Relaxed structures: Aea2 Si2CN4(100) on P63mc CdS(11-20)

3 cells of Si2CN4(100) on 2 of CdS(11-20), with [013] along [1-101]; the film is strained by −0.9% and −3.0% in the plane and +1.8% along its normal. The learned potential PET-MAD placed the film on the substrate, for up to three pairs of terminations. DFT then relaxed up to 6 Å on each side of the interface, with the rest of the substrate held and the rest of the film rigid, and the same atoms of each slab alone.

The strained slab of Aea2 Si2CN4(100) alone (21 C, 84 N and 42 Si atoms), relaxed in r2SCAN+rVV10:
147
Lattice="6.7608 7.1867 0 -6.7608 7.1867 0 0 0 30.72" pbc="T T F"
N 2.26 3.775 6.581
N -4.502 6.171 6.581
N 2.261 8.567 6.582
N -0.458 3.237 6.744
N -2.82 3.718 6.727
N 3.939 6.113 6.719
N -0.458 8.028 6.744
N -2.821 8.508 6.723
N -0.459 12.82 6.745
C -1.632 3.437 6.754
C 5.127 5.833 6.75
C -1.633 8.228 6.752
Si 2.516 5.306 6.964
Si -4.244 7.701 6.965
Si 2.517 10.098 6.966
Si 1.067 3.088 7.505
Si 1.067 7.879 7.505
Si 1.066 12.67 7.506
N 1.344 6.199 7.801
N -5.416 8.594 7.801
N 1.344 10.99 7.801
N 0.934 3.778 9.121
N 0.934 8.569 9.121
N 0.934 13.36 9.121
Si 0.601 0.664 9.193
Si 0.602 5.455 9.193
N -1.06 5.791 9.186
N 5.7 8.187 9.186
Si 0.601 10.246 9.193
N -1.061 10.582 9.187
C -2.17 5.68 9.66
C 4.59 8.076 9.66
C -2.17 10.471 9.661
N -3.283 5.617 10.111
N 3.478 8.012 10.111
N -3.283 10.407 10.112
Si 1.808 3.046 10.406
Si -4.952 5.442 10.406
Si 1.809 7.837 10.406
N 1.391 6.18 10.545
N -5.37 8.576 10.546
N 1.391 10.971 10.546
N 1.412 3.771 11.91
N -5.349 6.167 11.91
N 1.412 8.563 11.91
Si 1.747 5.435 12.044
Si -5.014 7.83 12.044
Si 1.747 10.226 12.044
N 3.39 5.461 12.406
N -3.37 7.857 12.406
N 3.39 10.252 12.406
C -2.232 3.338 12.625
C 4.529 5.734 12.625
C -2.232 8.129 12.625
N -1.089 3.642 12.857
N 5.672 6.037 12.857
N -1.089 8.433 12.857
Si 0.478 3.091 13.172
Si 0.478 7.882 13.172
Si 0.478 12.673 13.172
N 0.838 1.421 13.287
N 0.838 6.212 13.287
N 0.838 11.003 13.287
N 0.841 3.816 14.7
N 0.841 8.608 14.7
N 0.841 13.399 14.7
Si 0.471 0.693 14.811
Si 0.471 5.484 14.811
Si 0.471 10.275 14.811
N -1.1 1.22 15.129
N -1.1 6.011 15.129
N -1.1 10.803 15.129
C -2.245 5.734 15.364
C 4.516 8.129 15.364
C -2.245 10.525 15.364
N -3.382 5.472 15.597
N 3.379 7.867 15.597
N -3.382 10.263 15.597
Si 1.738 3.032 15.947
Si -5.022 5.428 15.947
Si 1.738 7.823 15.947
N 1.412 6.154 16.072
N -5.349 8.55 16.072
N 1.412 10.945 16.072
N 1.412 3.771 17.455
N -5.349 6.167 17.455
N 1.412 8.563 17.455
Si 1.747 5.435 17.589
Si -5.014 7.83 17.589
Si 1.747 10.226 17.589
N 3.39 5.461 17.951
N -3.37 7.857 17.951
N 3.39 10.252 17.951
C -2.232 3.338 18.17
C 4.529 5.734 18.17
C -2.232 8.129 18.17
N -1.089 3.642 18.402
N 5.672 6.037 18.402
N -1.089 8.433 18.402
Si 0.478 3.091 18.717
Si 0.478 7.882 18.717
Si 0.478 12.673 18.717
N 0.838 1.421 18.832
N 0.838 6.212 18.832
N 0.838 11.003 18.832
N 0.912 3.826 20.212
N -5.849 6.221 20.212
N 0.912 8.617 20.212
Si 0.487 0.692 20.36
Si 0.487 5.483 20.36
Si 0.487 10.274 20.36
N -1.159 5.771 20.681
N 5.601 8.166 20.681
N -1.159 10.562 20.681
C -2.279 5.759 21.114
C 4.482 8.155 21.114
C -2.279 10.55 21.114
Si 1.708 3.099 21.559
Si -5.053 5.495 21.559
N -3.393 5.826 21.571
N 1.397 6.208 21.627
Si 1.708 7.891 21.559
N 3.368 8.221 21.571
N -5.363 8.603 21.627
N -3.393 10.617 21.571
N 1.397 10.999 21.627
N 0.974 3.843 22.954
N -5.787 6.238 22.954
N 0.974 8.634 22.954
Si 1.235 5.521 23.249
Si -5.526 7.916 23.249
Si 1.235 10.312 23.249
Si -0.228 2.943 23.732
Si -0.228 7.734 23.732
Si -0.228 12.525 23.732
C -2.838 3.471 23.946
N -1.657 3.77 23.894
C 3.922 5.866 23.946
N 5.104 6.166 23.894
C -2.838 8.262 23.946
N -1.657 8.561 23.894
N 2.753 5.673 24.023
N -4.008 8.068 24.023
N 2.753 10.464 24.023
N 0.016 1.415 24.141
N 0.016 6.207 24.141
N 0.016 10.998 24.141
